Relaxed structures: Fm-3m Ag(111) on Pm-3m LaAlO3(110)

11 cells of Ag(111) on 4 of LaAlO3(110), with [2-31] along [001]; the film is strained by +4.0% and −2.4% in the plane and −0.4% along its normal. The learned potential PET-MAD placed the film on the substrate, for up to three pairs of terminations. DFT then relaxed up to 6 Å on each side of the interface, with the rest of the substrate held and the rest of the film rigid, and the same atoms of each slab alone.

The strained slab of Fm-3m Ag(111) alone (Ag55), relaxed in r2SCAN+rVV10:
55
Lattice="7.5497 0 0 0 10.6769 0 0 0 22.4" pbc="T T F"
Ag 5.412 0.191 6.539
Ag 2.666 1.162 6.538
Ag 7.471 2.134 6.538
Ag 4.726 3.102 6.538
Ag 1.98 4.074 6.536
Ag 6.785 5.044 6.537
Ag 4.039 6.014 6.535
Ag 1.295 6.986 6.538
Ag 6.099 7.955 6.539
Ag 3.354 8.925 6.537
Ag 0.608 9.898 6.535
Ag 7.086 0.496 8.878
Ag 4.34 1.467 8.88
Ag 1.596 2.437 8.879
Ag 6.4 3.409 8.878
Ag 3.655 4.378 8.876
Ag 0.91 5.348 8.878
Ag 5.712 6.32 8.879
Ag 2.968 7.29 8.879
Ag 0.223 8.261 8.878
Ag 5.027 9.231 8.878
Ag 2.281 10.202 8.877
Ag 1.214 0.801 11.205
Ag 6.019 1.771 11.205
Ag 3.273 2.742 11.205
Ag 0.528 3.712 11.205
Ag 5.332 4.683 11.205
Ag 2.587 5.654 11.205
Ag 7.391 6.624 11.205
Ag 4.646 7.595 11.205
Ag 1.901 8.566 11.205
Ag 6.705 9.536 11.205
Ag 3.96 10.507 11.205
Ag 5.642 0.139 13.526
Ag 2.897 1.109 13.526
Ag 0.151 2.08 13.526
Ag 4.956 3.051 13.526
Ag 2.21 4.021 13.526
Ag 7.015 4.992 13.526
Ag 4.269 5.962 13.526
Ag 1.524 6.933 13.526
Ag 6.328 7.904 13.526
Ag 3.583 8.874 13.526
Ag 0.838 9.845 13.526
Ag 7.312 0.44 15.866
Ag 4.566 1.411 15.866
Ag 1.821 2.381 15.866
Ag 6.625 3.352 15.866
Ag 3.88 4.323 15.866
Ag 1.135 5.293 15.866
Ag 5.939 6.264 15.866
Ag 3.194 7.234 15.866
Ag 0.448 8.205 15.866
Ag 5.253 9.176 15.866
Ag 2.507 10.146 15.866
